Relaxed surfaces of LuVO4 (I41/amd)

Miller indices refer to the conventional cell with roughly a = 7.0 Å, c = 6.2 Å. A slab's termination, or an adsorbate's site, needn't be the most stable one. Unless it was free, the lattice is the bulk crystal's, which may come from another functional.

A (100) slab with H2O added as an adsorbate (H2Lu6O25V6), relaxed in r2SCAN with the first 22 atoms held:
39
Lattice="6.2153 0 0 0 7.0159 0 0 0 24.8787" pbc="T T F"
O 0.409 1.754 6.431
O 5.806 5.262 6.431
O 4.312 0.452 7.562
V 5.459 1.754 7.61
O 4.312 3.056 7.562
O 1.903 3.96 7.562
V 0.756 5.262 7.61
O 1.903 6.563 7.562
Lu 2.297 1.754 7.757
Lu 3.918 5.262 7.757
O 0.285 1.754 8.999
O 5.93 5.262 8.999
O 2.78 1.754 9.883
O 3.435 5.262 9.883
O 4.961 0.44 11.189
Lu 0.75 1.754 11.189
V 3.882 1.754 11.189
O 4.961 3.068 11.189
O 1.254 3.948 11.189
V 2.333 5.262 11.189
Lu 5.465 5.262 11.189
O 1.254 6.576 11.189
O 2.78 1.758 12.495
O 3.424 5.259 12.497
O 0.281 1.767 13.389
O 5.906 5.251 13.39
Lu 2.323 1.751 14.607
V 0.787 5.263 14.729
Lu 3.922 5.274 14.665
O 1.905 6.577 14.718
O 4.339 0.462 14.839
V 5.485 1.761 14.792
O 1.915 3.953 14.774
O 4.338 3.057 14.865
O 0.455 1.757 15.965
O 5.926 5.274 15.993
O 3.507 5.266 17.001
H 4.423 5.107 17.284
H 2.949 4.583 17.382

A (100) slab with H2O added as an adsorbate (H2Lu6O25V6), relaxed in HSE06+D4 with the first 22 atoms held:
39
Lattice="6.2153 0 0 0 7.0159 0 0 0 24.8787" pbc="T T F"
O 0.409 1.754 6.431
O 5.806 5.262 6.431
O 4.312 0.452 7.562
V 5.459 1.754 7.61
O 4.312 3.056 7.562
O 1.903 3.96 7.562
V 0.756 5.262 7.61
O 1.903 6.563 7.562
Lu 2.297 1.754 7.757
Lu 3.918 5.262 7.757
O 0.285 1.754 8.999
O 5.93 5.262 8.999
O 2.78 1.754 9.883
O 3.435 5.262 9.883
O 4.961 0.44 11.189
Lu 0.75 1.754 11.189
V 3.882 1.754 11.189
O 4.961 3.068 11.189
O 1.254 3.948 11.189
V 2.333 5.262 11.189
Lu 5.465 5.262 11.189
O 1.254 6.576 11.189
O 2.796 1.757 12.484
O 3.41 5.26 12.483
O 0.282 1.766 13.39
O 5.909 5.249 13.395
Lu 2.314 1.749 14.595
Lu 3.925 5.271 14.648
V 0.796 5.26 14.714
O 1.903 6.567 14.7
O 4.345 0.466 14.815
V 5.478 1.758 14.772
O 4.344 3.049 14.845
O 1.913 3.958 14.752
O 0.425 1.754 15.944
O 5.964 5.273 15.979
O 3.576 5.291 17.002
H 4.513 5.17 17.227
H 3.066 4.602 17.43
